Relaxed structures from a DFT study of interstitial H at the 1/2⟨111⟩ screw dislocation in Nb (Im-3m)

They can include metastable forms and reference structures, such as a clean host or a free molecule. Learned potentials proposed many of the starting structures, and made any amorphous part.

The defect in the dipole's cell (HNb405), relaxed in PBEsol with the first 204 atoms held:
406
Lattice="20.0833 -20.8592 1.4861 20.0833 20.8592 -1.4861 0 0 8.5031" pbc="T T T"
Nb 20.99 17.399 -1.175
Nb 15.645 8.146 -0.403
Nb 23.69 12.772 -0.394
Nb 19.711 10.424 -0.332
Nb 19.703 15.042 -0.294
Nb 15.62 3.591 -0.241
Nb 6.013 5.881 -0.106
Nb 19.572 19.676 -0.13
Nb 15.473 -1.025 0.122
Nb 10.142 3.651 0.221
Nb 10.147 8.156 0.206
Nb 4.822 -1.022 0.353
Nb 26.31 12.783 0.428
Nb 14.277 5.873 0.534
Nb 14.278 10.423 0.451
Nb 11.457 -8.085 0.644
Nb 11.462 -3.385 0.558
Nb 18.362 8.129 0.621
Nb 22.372 10.425 0.586
Nb 18.365 12.718 0.604
Nb 22.359 15.099 0.624
Nb 8.775 1.329 0.714
Nb 4.669 3.598 0.686
Nb 7.535 -5.726 0.917
Nb 14.212 1.311 0.86
Nb 8.76 5.883 1.038
Nb 3.562 -3.392 1.203
Nb 7.447 -1.036 1.178
Nb 18.022 -15.104 1.255
Nb 22.016 -12.722 1.275
Nb 18.009 -10.43 1.293
Nb 14.088 -3.372 1.294
Nb 12.903 8.155 1.34
Nb 14.072 -8.076 1.438
Nb 3.401 1.272 1.47
Nb 12.898 3.611 1.486
Nb 17.011 10.423 1.508
Nb 24.991 15.132 1.475
Nb 17.003 5.857 1.586
Nb 21.047 12.747 1.558
Nb 10.148 -5.739 1.67
Nb 10.145 -1.034 1.655
Nb 20.99 17.399 1.659
Nb 7.389 3.617 1.793
Nb 20.809 -19.681 2.008
Nb 6.207 -3.37 2.03
Nb 16.736 -3.391 2.119
Nb 12.847 -1.041 2.131
Nb 20.678 -15.047 2.173
Nb 20.67 -10.429 2.211
Nb 11.53 5.879 2.225
Nb 16.691 -12.777 2.273
Nb 24.733 -12.705 2.3
Nb 16.692 -8.084 2.259
Nb 2.158 -1.094 2.29
Nb 12.761 -5.727 2.421
Nb 6.077 1.315 2.434
Nb 15.645 8.146 2.431
Nb 23.69 12.772 2.44
Nb 12.764 -10.432 2.472
Nb 19.711 10.424 2.502
Nb 19.703 15.042 2.541
Nb 11.511 1.324 2.578
Nb 15.62 3.591 2.593
Nb 8.84 -8.084 2.707
Nb 6.013 5.881 2.729
Nb 19.572 19.676 2.705
Nb 8.831 -3.384 2.768
Nb 15.473 -1.025 2.956
Nb 10.147 8.156 3.04
Nb 19.392 -17.403 3.054
Nb 19.336 -8.107 3.14
Nb 10.142 3.651 3.055
Nb 23.371 -14.994 3.162
Nb 19.334 -12.752 3.156
Nb 15.388 -5.726 3.211
Nb 4.822 -1.022 3.187
Nb 15.38 -10.431 3.275
Nb 14.278 10.423 3.285
Nb 26.31 12.783 3.262
Nb 27.473 -12.699 3.39
Nb 11.462 -3.385 3.392
Nb 14.277 5.873 3.369
Nb 22.372 10.425 3.42
Nb 18.365 12.718 3.439
Nb 11.457 -8.085 3.478
Nb 8.775 1.329 3.548
Nb 4.669 3.598 3.52
Nb 18.362 8.129 3.456
Nb 22.359 15.099 3.459
Nb 14.212 1.311 3.694
Nb 7.535 -5.726 3.752
Nb 8.76 5.883 3.872
Nb 22.059 -17.322 4
Nb 3.562 -3.392 4.038
Nb 7.447 -1.036 4.012
Nb 18.022 -15.104 4.089
Nb 22.016 -12.722 4.109
Nb 18.009 -10.43 4.128
Nb 14.088 -3.372 4.128
Nb 12.903 8.155 4.175
Nb 14.072 -8.076 4.272
Nb 3.401 1.272 4.305
Nb 12.898 3.611 4.321
Nb 17.011 10.423 4.342
Nb 24.991 15.132 4.309
Nb 17.003 5.857 4.421
Nb 21.047 12.747 4.392
Nb 10.148 -5.739 4.504
Nb 10.145 -1.034 4.489
Nb 20.99 17.399 4.494
Nb 7.389 3.617 4.627
Nb 20.809 -19.681 4.843
Nb 6.207 -3.37 4.864
Nb 20.678 -15.047 5.007
Nb 20.67 -10.429 5.046
Nb 16.736 -3.391 4.953
Nb 12.847 -1.041 4.966
Nb 16.691 -12.777 5.107
Nb 24.733 -12.705 5.135
Nb 16.692 -8.084 5.093
Nb 2.158 -1.094 5.124
Nb 11.53 5.879 5.059
Nb 12.764 -10.432 5.306
Nb 12.761 -5.727 5.255
Nb 6.077 1.315 5.268
Nb 15.645 8.146 5.265
Nb 19.711 10.424 5.336
Nb 23.69 12.772 5.275
Nb 11.511 1.324 5.412
Nb 15.62 3.591 5.428
Nb 19.703 15.042 5.375
Nb 8.84 -8.084 5.541
Nb 19.572 19.676 5.539
Nb 8.831 -3.384 5.602
Nb 6.013 5.881 5.563
Nb 15.473 -1.025 5.79
Nb 19.392 -17.404 5.888
Nb 10.142 3.651 5.89
Nb 10.147 8.156 5.874
Nb 23.371 -14.994 5.996
Nb 19.334 -12.752 5.99
Nb 19.336 -8.107 5.975
Nb 15.388 -5.726 6.045
Nb 4.822 -1.022 6.022
Nb 15.38 -10.431 6.11
Nb 14.278 10.423 6.12
Nb 26.31 12.783 6.096
Nb 27.473 -12.699 6.225
Nb 11.462 -3.385 6.226
Nb 14.277 5.873 6.203
Nb 11.457 -8.085 6.313
Nb 18.362 8.129 6.29
Nb 22.372 10.425 6.254
Nb 18.365 12.718 6.273
Nb 22.359 15.099 6.293
Nb 8.775 1.329 6.382
Nb 4.669 3.598 6.355
Nb 14.212 1.311 6.529
Nb 7.535 -5.726 6.586
Nb 8.76 5.883 6.706
Nb 22.059 -17.322 6.834
Nb 7.447 -1.036 6.847
Nb 18.022 -15.104 6.923
Nb 22.016 -12.722 6.943
Nb 3.562 -3.392 6.872
Nb 18.009 -10.43 6.962
Nb 14.088 -3.372 6.962
Nb 12.903 8.155 7.009
Nb 14.072 -8.075 7.106
Nb 3.401 1.272 7.139
Nb 24.991 15.132 7.143
Nb 12.898 3.611 7.155
Nb 17.011 10.423 7.177
Nb 21.047 12.747 7.226
Nb 10.148 -5.739 7.339
Nb 10.145 -1.034 7.324
Nb 17.003 5.857 7.255
Nb 7.389 3.617 7.461
Nb 20.809 -19.681 7.677
Nb 6.207 -3.37 7.699
Nb 20.678 -15.047 7.841
Nb 16.736 -3.391 7.787
Nb 12.847 -1.041 7.8
Nb 16.691 -12.777 7.942
Nb 20.67 -10.429 7.88
Nb 16.692 -8.084 7.927
Nb 11.53 5.879 7.894
Nb 24.733 -12.705 7.969
Nb 2.158 -1.094 7.958
Nb 12.764 -10.432 8.14
Nb 12.761 -5.727 8.089
Nb 6.077 1.315 8.103
Nb 11.511 1.324 8.247
Nb 8.84 -8.084 8.375
Nb 8.831 -3.384 8.437
Nb 19.392 -17.403 8.723
Nb 23.371 -14.994 8.831
Nb 19.334 -12.752 8.824
Nb 19.336 -8.107 8.809
Nb 15.38 -10.431 8.944
Nb 15.388 -5.726 8.88
Nb 27.473 -12.699 9.059
Nb 22.059 -17.322 9.669
Nb 11.527 10.424 -0.653
Nb 27.618 10.429 -0.594
Nb 23.688 8.083 -0.385
Nb 15.65 12.699 -0.419
Nb 19.698 5.808 -0.264
Nb 19.569 1.178 -0.069
Nb 34.174 3.366 -0.149
Nb 30.246 1.023 0.209
Nb 30.233 5.731 0.203
Nb 27.489 -3.631 0.417
Nb 36.982 -1.275 0.411
Nb 26.308 8.076 0.436
Nb 26.29 3.38 0.572
Nb 22.353 5.757 0.647
Nb 32.933 1.032 0.71
Nb 36.82 3.387 0.676
Nb 18.324 17.317 0.714
Nb 18.317 3.533 0.763
Nb 31.628 -5.895 0.854
Nb 22.245 1.088 0.854
Nb 26.173 -1.319 1.033
Nb 18.139 -1.092 1.017
Nb 32.846 5.72 0.96
Nb 22.059 -3.537 1.114
Nb 18.022 -5.758 1.225
Nb 35.719 -3.604 1.196
Nb 31.623 -1.342 1.179
Nb 28.925 8.082 1.231
Nb 22.019 -8.133 1.257
Nb 26.107 -5.875 1.347
Nb 28.915 3.384 1.303
Nb 12.911 12.691 1.327
Nb 26.102 -10.428 1.428
Nb 25.001 10.429 1.435
Nb 14.072 -12.788 1.451
Nb 35.559 1.02 1.529
Nb 24.989 5.729 1.492
Nb 21.043 8.105 1.57
Nb 17.013 14.988 1.553
Nb 10.15 -10.433 1.682
Nb 30.236 -8.167 1.679
Nb 30.252 -3.661 1.669
Nb 24.906 1.029 1.739
Nb 20.986 3.454 1.7
Nb 16.892 1.268 1.822
Nb 20.811 -1.182 1.944
Nb 31.547 3.377 1.941
Nb 34.374 -5.889 1.99
Nb 31.542 8.077 2.005
Nb 20.681 -5.814 2.14
Nb 24.758 -3.591 2.126
Nb 28.891 -1.362 2.23
Nb 11.527 10.424 2.182
Nb 27.618 10.43 2.241
Nb 24.735 -8.149 2.283
Nb 34.308 -1.319 2.285
Nb 27.618 5.733 2.282
Nb 38.224 1.089 2.425
Nb 23.687 8.084 2.449
Nb 15.65 12.699 2.415
Nb 28.854 -10.432 2.536
Nb 28.854 -5.892 2.498
Nb 27.523 1.056 2.534
Nb 23.638 3.395 2.581
Nb 19.697 5.809 2.57
Nb 34.174 3.366 2.684
Nb 19.57 1.178 2.764
Nb 33.002 -3.625 2.928
Nb 23.487 -1.272 2.885
Nb 19.392 -3.457 3.007
Nb 30.235 1.026 3.042
Nb 30.232 5.733 3.039
Nb 23.377 -5.861 3.126
Nb 15.39 -15.137 3.238
Nb 23.37 -10.428 3.205
Nb 36.982 -1.275 3.245
Nb 27.486 -3.622 3.25
Nb 26.308 8.078 3.271
Nb 27.477 -8.162 3.375
Nb 26.285 3.389 3.401
Nb 32.931 1.034 3.545
Nb 36.821 3.388 3.511
Nb 22.352 5.758 3.481
Nb 18.324 17.318 3.548
Nb 18.316 3.533 3.597
Nb 31.626 -5.894 3.685
Nb 22.244 1.09 3.69
Nb 32.848 5.72 3.795
Nb 22.059 -3.54 3.947
Nb 26.164 -1.314 3.86
Nb 18.139 -1.092 3.851
Nb 35.719 -3.603 4.03
Nb 31.61 -1.336 4.01
Nb 22.019 -8.134 4.091
Nb 18.023 -5.758 4.059
Nb 28.919 3.393 4.133
Nb 28.926 8.082 4.067
Nb 26.104 -5.876 4.182
Nb 12.91 12.692 4.161
Nb 14.071 -12.789 4.285
Nb 26.102 -10.428 4.262
Nb 24.988 5.733 4.325
Nb 25.002 10.428 4.27
Nb 35.56 1.02 4.363
Nb 21.043 8.104 4.405
Nb 17.013 14.989 4.387
Nb 10.15 -10.433 4.516
Nb 30.235 -8.166 4.512
Nb 30.248 -3.661 4.5
Nb 20.985 3.454 4.535
Nb 24.897 1.034 4.573
Nb 16.891 1.269 4.656
Nb 34.373 -5.887 4.824
Nb 20.809 -1.183 4.778
Nb 31.552 3.381 4.773
Nb 31.543 8.077 4.84
Nb 20.679 -5.815 4.974
Nb 24.752 -3.593 4.959
Nb 28.887 -1.362 5.042
Nb 11.527 10.425 5.016
Nb 24.735 -8.151 5.117
Nb 34.307 -1.318 5.119
Nb 27.621 5.73 5.118
Nb 27.618 10.429 5.075
Nb 15.65 12.699 5.249
Nb 28.852 -5.892 5.332
Nb 27.522 1.092 5.329
Nb 38.224 1.09 5.259
Nb 23.688 8.083 5.284
Nb 28.854 -10.432 5.369
Nb 23.64 3.394 5.416
Nb 19.698 5.808 5.406
Nb 34.175 3.367 5.519
Nb 19.568 1.178 5.599
Nb 23.475 -1.275 5.719
Nb 33.002 -3.623 5.761
Nb 19.39 -3.458 5.842
Nb 30.254 1.033 5.866
Nb 30.234 5.732 5.875
Nb 23.37 -10.428 6.04
Nb 23.375 -5.861 5.959
Nb 15.391 -15.136 6.073
Nb 27.485 -3.631 6.079
Nb 36.982 -1.275 6.079
Nb 26.311 8.075 6.106
Nb 27.476 -8.163 6.209
Nb 26.287 3.386 6.236
Nb 36.821 3.388 6.346
Nb 22.353 5.756 6.316
Nb 32.935 1.033 6.376
Nb 18.316 3.532 6.432
Nb 18.324 17.318 6.382
Nb 31.626 -5.895 6.521
Nb 22.242 1.09 6.525
Nb 32.848 5.721 6.63
Nb 26.145 -1.332 6.697
Nb 18.138 -1.092 6.685
H 27.884 -0.347 6.663
Nb 22.057 -3.539 6.783
Nb 31.619 -1.339 6.84
Nb 22.019 -8.134 6.926
Nb 18.022 -5.757 6.894
Nb 35.72 -3.604 6.864
Nb 28.926 8.082 6.901
Nb 26.104 -5.878 7.015
Nb 28.918 3.379 6.978
Nb 12.911 12.691 6.995
Nb 14.072 -12.788 7.119
Nb 26.102 -10.428 7.096
Nb 25.002 10.428 7.104
Nb 35.559 1.021 7.197
Nb 24.992 5.725 7.159
Nb 21.044 8.104 7.239
Nb 17.013 14.989 7.221
Nb 30.235 -8.167 7.347
Nb 30.26 -3.679 7.34
Nb 10.15 -10.432 7.351
Nb 24.904 1.03 7.411
Nb 20.986 3.454 7.369
Nb 16.891 1.269 7.491
Nb 20.808 -1.182 7.614
Nb 31.548 3.377 7.609
Nb 34.374 -5.888 7.659
Nb 31.542 8.078 7.674
Nb 20.68 -5.813 7.809
Nb 24.749 -3.598 7.795
Nb 28.935 -1.41 7.945
Nb 24.735 -8.15 7.951
Nb 34.311 -1.32 7.952
Nb 27.621 5.727 7.952
Nb 38.224 1.09 8.093
Nb 28.854 -10.432 8.204
Nb 28.854 -5.896 8.169
Nb 27.542 1.039 8.227
Nb 23.642 3.39 8.25
Nb 33.006 -3.625 8.596
Nb 23.489 -1.274 8.553
Nb 19.39 -3.458 8.677
Nb 23.378 -5.858 8.794
Nb 15.391 -15.137 8.908
Nb 23.37 -10.427 8.874
Nb 27.477 -8.163 9.044

The defect in the dipole's cell (HNb405), relaxed in PBEsol with the first 204 atoms held:
406
Lattice="20.0833 -20.8592 1.4861 20.0833 20.8592 -1.4861 0 0 8.5031" pbc="T T T"
Nb 20.99 17.399 -1.175
Nb 27.617 10.427 -0.593
Nb 23.689 8.079 -0.38
Nb 23.69 12.772 -0.394
Nb 19.699 5.807 -0.261
Nb 19.711 10.424 -0.332
Nb 19.703 15.042 -0.294
Nb 23.645 3.387 -0.24
Nb 34.175 3.365 -0.151
Nb 19.57 1.177 -0.067
Nb 19.572 19.676 -0.13
Nb 15.473 -1.025 0.122
Nb 30.234 5.734 0.209
Nb 4.822 -1.022 0.353
Nb 26.309 8.07 0.441
Nb 26.31 12.783 0.428
Nb 11.457 -8.085 0.644
Nb 11.462 -3.385 0.558
Nb 26.294 3.367 0.585
Nb 22.372 10.425 0.586
Nb 22.359 15.099 0.624
Nb 36.821 3.387 0.676
Nb 22.357 5.752 0.654
Nb 18.316 3.533 0.764
Nb 7.535 -5.726 0.917
Nb 22.243 1.089 0.862
Nb 14.212 1.311 0.86
Nb 18.139 -1.093 1.017
Nb 32.847 5.721 0.962
Nb 3.562 -3.392 1.203
Nb 7.447 -1.036 1.178
Nb 28.925 8.08 1.235
Nb 18.022 -15.104 1.255
Nb 14.088 -3.372 1.294
Nb 28.92 3.38 1.321
Nb 14.072 -8.076 1.438
Nb 25.001 10.426 1.438
Nb 14.071 -12.788 1.451
Nb 35.56 1.017 1.526
Nb 3.401 1.272 1.47
Nb 24.992 5.721 1.502
Nb 24.991 15.132 1.475
Nb 21.045 8.102 1.573
Nb 21.047 12.747 1.558
Nb 10.149 -10.432 1.682
Nb 10.148 -5.739 1.67
Nb 10.145 -1.034 1.655
Nb 20.987 3.453 1.705
Nb 20.99 17.399 1.659
Nb 16.892 1.268 1.823
Nb 31.551 3.379 1.945
Nb 20.809 -19.681 2.008
Nb 6.207 -3.37 2.03
Nb 31.542 8.079 2.007
Nb 16.736 -3.391 2.119
Nb 12.847 -1.041 2.131
Nb 27.617 10.427 2.242
Nb 16.691 -12.777 2.273
Nb 16.692 -8.084 2.259
Nb 2.158 -1.094 2.29
Nb 27.621 5.722 2.292
Nb 12.761 -5.727 2.421
Nb 38.224 1.089 2.424
Nb 23.69 12.772 2.44
Nb 12.764 -10.432 2.472
Nb 23.689 8.079 2.455
Nb 19.711 10.424 2.502
Nb 19.703 15.042 2.541
Nb 23.645 3.387 2.594
Nb 19.699 5.807 2.573
Nb 8.84 -8.084 2.707
Nb 34.175 3.365 2.683
Nb 19.572 19.676 2.705
Nb 8.831 -3.384 2.768
Nb 19.57 1.177 2.767
Nb 15.473 -1.025 2.956
Nb 30.234 5.734 3.043
Nb 19.392 -17.403 3.054
Nb 15.39 -15.137 3.239
Nb 15.388 -5.726 3.211
Nb 4.822 -1.022 3.187
Nb 15.38 -10.431 3.275
Nb 26.309 8.07 3.276
Nb 26.31 12.783 3.262
Nb 11.462 -3.385 3.392
Nb 26.294 3.367 3.419
Nb 22.372 10.425 3.42
Nb 11.457 -8.085 3.478
Nb 36.821 3.387 3.51
Nb 22.357 5.752 3.488
Nb 22.359 15.099 3.459
Nb 18.316 3.533 3.599
Nb 22.243 1.089 3.696
Nb 14.212 1.311 3.694
Nb 7.535 -5.726 3.752
Nb 32.847 5.721 3.796
Nb 18.139 -1.093 3.851
Nb 3.562 -3.392 4.038
Nb 7.447 -1.036 4.012
Nb 18.022 -15.104 4.089
Nb 14.088 -3.372 4.128
Nb 28.925 8.08 4.069
Nb 28.92 3.38 4.155
Nb 14.071 -12.788 4.286
Nb 14.072 -8.076 4.272
Nb 3.401 1.272 4.305
Nb 24.992 5.721 4.336
Nb 25.001 10.426 4.272
Nb 24.991 15.132 4.309
Nb 35.56 1.017 4.36
Nb 21.044 8.102 4.407
Nb 21.047 12.747 4.392
Nb 10.149 -10.432 4.517
Nb 10.148 -5.739 4.504
Nb 10.145 -1.034 4.489
Nb 20.987 3.453 4.539
Nb 20.99 17.399 4.494
Nb 16.892 1.268 4.657
Nb 20.809 -19.681 4.843
Nb 31.551 3.379 4.78
Nb 31.542 8.079 4.841
Nb 6.207 -3.37 4.864
Nb 16.736 -3.391 4.953
Nb 12.847 -1.041 4.966
Nb 16.691 -12.777 5.107
Nb 16.692 -8.084 5.093
Nb 2.158 -1.094 5.124
Nb 27.621 5.722 5.127
Nb 27.617 10.427 5.076
Nb 12.764 -10.432 5.306
Nb 12.761 -5.727 5.255
Nb 38.224 1.089 5.258
Nb 23.689 8.079 5.289
Nb 19.711 10.424 5.336
Nb 23.69 12.772 5.275
Nb 23.645 3.387 5.428
Nb 19.699 5.807 5.407
Nb 19.703 15.042 5.375
Nb 8.84 -8.084 5.541
Nb 34.175 3.365 5.518
Nb 19.572 19.676 5.539
Nb 8.831 -3.384 5.602
Nb 19.57 1.177 5.602
Nb 15.473 -1.025 5.79
Nb 19.392 -17.404 5.888
Nb 30.234 5.734 5.878
Nb 15.388 -5.726 6.045
Nb 4.822 -1.022 6.022
Nb 15.39 -15.137 6.073
Nb 15.38 -10.431 6.11
Nb 26.309 8.07 6.11
Nb 26.31 12.783 6.096
Nb 11.462 -3.385 6.226
Nb 11.457 -8.085 6.313
Nb 26.294 3.367 6.254
Nb 36.821 3.387 6.344
Nb 22.357 5.752 6.322
Nb 22.372 10.425 6.254
Nb 22.359 15.099 6.293
Nb 18.316 3.533 6.433
Nb 22.243 1.089 6.53
Nb 14.212 1.311 6.529
Nb 7.535 -5.726 6.586
Nb 32.847 5.721 6.63
Nb 18.139 -1.093 6.686
Nb 7.447 -1.036 6.847
Nb 18.022 -15.104 6.923
Nb 3.562 -3.392 6.872
Nb 28.925 8.08 6.903
Nb 14.088 -3.372 6.962
Nb 28.92 3.38 6.99
Nb 14.071 -12.788 7.12
Nb 14.072 -8.075 7.106
Nb 3.401 1.272 7.139
Nb 25.001 10.426 7.107
Nb 24.991 15.132 7.143
Nb 35.56 1.017 7.195
Nb 24.992 5.721 7.171
Nb 21.045 8.102 7.242
Nb 21.047 12.747 7.226
Nb 10.148 -5.739 7.339
Nb 10.145 -1.034 7.324
Nb 10.149 -10.432 7.351
Nb 20.987 3.453 7.373
Nb 16.892 1.268 7.491
Nb 31.551 3.379 7.614
Nb 20.809 -19.681 7.677
Nb 6.207 -3.37 7.699
Nb 31.542 8.079 7.675
Nb 16.736 -3.391 7.787
Nb 12.847 -1.041 7.8
Nb 16.691 -12.777 7.942
Nb 16.692 -8.084 7.927
Nb 2.158 -1.094 7.958
Nb 27.621 5.722 7.961
Nb 12.764 -10.432 8.14
Nb 12.761 -5.727 8.089
Nb 38.224 1.089 8.092
Nb 8.84 -8.084 8.375
Nb 8.831 -3.384 8.437
Nb 19.392 -17.403 8.723
Nb 15.39 -15.137 8.907
Nb 15.38 -10.431 8.944
Nb 15.388 -5.726 8.88
Nb 11.532 10.427 -0.658
Nb 15.647 8.146 -0.403
Nb 15.654 12.701 -0.426
Nb 15.621 3.59 -0.241
Nb 6.01 5.873 -0.107
Nb 30.238 1.031 0.223
Nb 10.143 3.643 0.223
Nb 10.156 8.129 0.205
Nb 27.484 -3.611 0.394
Nb 36.981 -1.276 0.408
Nb 14.279 10.424 0.448
Nb 14.279 5.872 0.534
Nb 18.363 8.129 0.621
Nb 18.366 12.718 0.603
Nb 32.936 1.033 0.7
Nb 8.775 1.325 0.714
Nb 4.667 3.595 0.686
Nb 18.324 17.318 0.713
Nb 31.638 -5.871 0.836
Nb 26.169 -1.311 1.018
Nb 8.76 5.865 1.038
Nb 22.062 -3.536 1.115
Nb 18.023 -5.758 1.226
Nb 35.715 -3.6 1.193
Nb 31.608 -1.328 1.166
Nb 22.014 -12.724 1.277
Nb 18.009 -10.43 1.294
Nb 22.021 -8.136 1.266
Nb 26.099 -5.87 1.343
Nb 12.906 8.152 1.341
Nb 12.921 12.7 1.32
Nb 26.094 -10.444 1.431
Nb 12.9 3.608 1.487
Nb 17.01 10.422 1.506
Nb 17.012 14.991 1.549
Nb 17.004 5.857 1.585
Nb 30.294 -8.135 1.665
Nb 30.237 -3.647 1.659
Nb 24.908 1.022 1.757
Nb 7.389 3.609 1.793
H 28.502 -8.739 1.948
Nb 20.811 -1.181 1.946
Nb 34.376 -5.879 1.984
Nb 20.68 -5.811 2.143
Nb 24.76 -3.592 2.118
Nb 28.871 -1.322 2.135
Nb 20.678 -15.048 2.174
Nb 20.669 -10.431 2.214
Nb 11.534 5.87 2.228
Nb 11.525 10.415 2.18
Nb 24.728 -12.709 2.301
Nb 24.735 -8.15 2.294
Nb 34.305 -1.318 2.279
Nb 6.076 1.314 2.435
Nb 15.646 8.145 2.429
Nb 15.646 12.701 2.408
Nb 28.851 -5.867 2.489
Nb 28.864 -10.511 2.555
Nb 27.535 1.038 2.582
Nb 11.512 1.321 2.578
Nb 15.621 3.59 2.593
Nb 6.013 5.874 2.731
Nb 32.995 -3.616 2.922
Nb 23.489 -1.27 2.89
Nb 19.392 -3.456 3.01
Nb 10.15 8.139 3.041
Nb 19.337 -8.108 3.142
Nb 23.371 -5.858 3.129
Nb 30.238 1.032 3.058
Nb 10.145 3.642 3.058
Nb 23.37 -14.996 3.162
Nb 19.333 -12.753 3.157
Nb 23.368 -10.43 3.209
Nb 27.486 -3.606 3.224
Nb 36.981 -1.276 3.242
Nb 14.273 10.421 3.283
Nb 27.469 -12.73 3.398
Nb 27.445 -8.137 3.428
Nb 14.28 5.871 3.369
Nb 18.365 12.717 3.437
Nb 32.936 1.033 3.535
Nb 8.775 1.325 3.549
Nb 4.667 3.595 3.521
Nb 18.363 8.13 3.455
Nb 18.323 17.318 3.547
Nb 31.624 -5.884 3.674
Nb 22.063 -3.534 3.949
Nb 26.169 -1.31 3.852
Nb 8.762 5.872 3.874
Nb 22.059 -17.323 4
Nb 35.716 -3.599 4.027
Nb 31.606 -1.33 4.001
Nb 22.014 -12.724 4.112
Nb 18.009 -10.43 4.129
Nb 22.016 -8.134 4.095
Nb 18.023 -5.758 4.061
Nb 26.089 -5.858 4.187
Nb 12.906 8.151 4.174
Nb 12.907 12.696 4.154
Nb 26.097 -10.434 4.268
Nb 12.9 3.609 4.322
Nb 17.011 10.423 4.34
Nb 17.004 5.857 4.42
Nb 17.012 14.99 4.383
Nb 30.237 -8.159 4.518
Nb 30.241 -3.651 4.491
Nb 24.908 1.023 4.591
Nb 7.388 3.612 4.628
Nb 34.371 -5.882 4.817
Nb 20.81 -1.181 4.78
Nb 20.678 -15.048 5.008
Nb 20.669 -10.43 5.049
Nb 20.678 -5.811 4.977
Nb 24.759 -3.588 4.955
Nb 28.872 -1.324 4.97
Nb 11.527 10.422 5.013
Nb 24.731 -12.704 5.138
Nb 24.724 -8.145 5.123
Nb 34.305 -1.319 5.113
Nb 11.533 5.875 5.062
Nb 15.65 12.699 5.243
Nb 28.849 -5.879 5.32
Nb 6.077 1.314 5.269
Nb 15.645 8.146 5.264
Nb 28.857 -10.445 5.373
Nb 27.535 1.039 5.416
Nb 11.511 1.322 5.413
Nb 15.621 3.59 5.428
Nb 6.013 5.877 5.565
Nb 23.488 -1.269 5.724
Nb 32.994 -3.619 5.754
Nb 19.392 -3.456 5.844
Nb 30.238 1.031 5.892
Nb 10.144 3.646 5.892
Nb 10.148 8.15 5.872
Nb 23.371 -14.995 5.997
Nb 19.333 -12.753 5.991
Nb 23.367 -10.432 6.044
Nb 19.336 -8.108 5.978
Nb 23.369 -5.855 5.964
Nb 27.485 -3.608 6.061
Nb 36.98 -1.276 6.077
Nb 14.281 10.423 6.117
Nb 27.473 -12.705 6.227
Nb 27.465 -8.149 6.207
Nb 14.279 5.872 6.204
Nb 18.363 8.129 6.289
Nb 18.367 12.717 6.271
Nb 32.935 1.033 6.369
Nb 8.775 1.326 6.383
Nb 4.668 3.596 6.355
Nb 18.324 17.318 6.381
Nb 31.625 -5.884 6.508
Nb 26.17 -1.31 6.687
Nb 8.759 5.874 6.707
Nb 22.059 -17.323 6.834
Nb 22.061 -3.534 6.784
Nb 31.607 -1.331 6.835
Nb 22.014 -12.725 6.945
Nb 22.018 -8.135 6.932
Nb 18.023 -5.757 6.896
Nb 35.714 -3.601 6.86
Nb 18.009 -10.43 6.964
Nb 26.095 -5.864 7.014
Nb 12.907 8.158 7.009
Nb 12.92 12.7 6.984
Nb 26.1 -10.432 7.099
Nb 12.9 3.609 7.156
Nb 17.013 10.422 7.175
Nb 17.014 14.991 7.218
Nb 30.241 -8.158 7.341
Nb 30.238 -3.653 7.325
Nb 17.004 5.857 7.254
Nb 24.908 1.022 7.426
Nb 7.388 3.61 7.461
Nb 34.376 -5.882 7.65
Nb 20.811 -1.181 7.614
Nb 20.678 -15.048 7.842
Nb 20.68 -5.812 7.813
Nb 24.758 -3.588 7.788
Nb 28.873 -1.326 7.805
Nb 20.67 -10.431 7.885
Nb 24.72 -8.144 7.946
Nb 34.306 -1.317 7.948
Nb 11.532 5.874 7.895
Nb 24.73 -12.709 7.972
Nb 6.076 1.313 8.103
Nb 28.86 -10.447 8.19
Nb 28.852 -5.874 8.154
Nb 11.512 1.322 8.247
Nb 27.535 1.038 8.251
Nb 32.995 -3.617 8.588
Nb 23.49 -1.271 8.559
Nb 19.392 -3.457 8.678
Nb 23.369 -14.997 8.831
Nb 19.333 -12.753 8.826
Nb 19.337 -8.108 8.812
Nb 23.373 -5.857 8.8
Nb 23.37 -10.433 8.88
Nb 27.439 -8.136 8.986
Nb 27.474 -12.706 9.063
Nb 22.058 -17.323 9.669
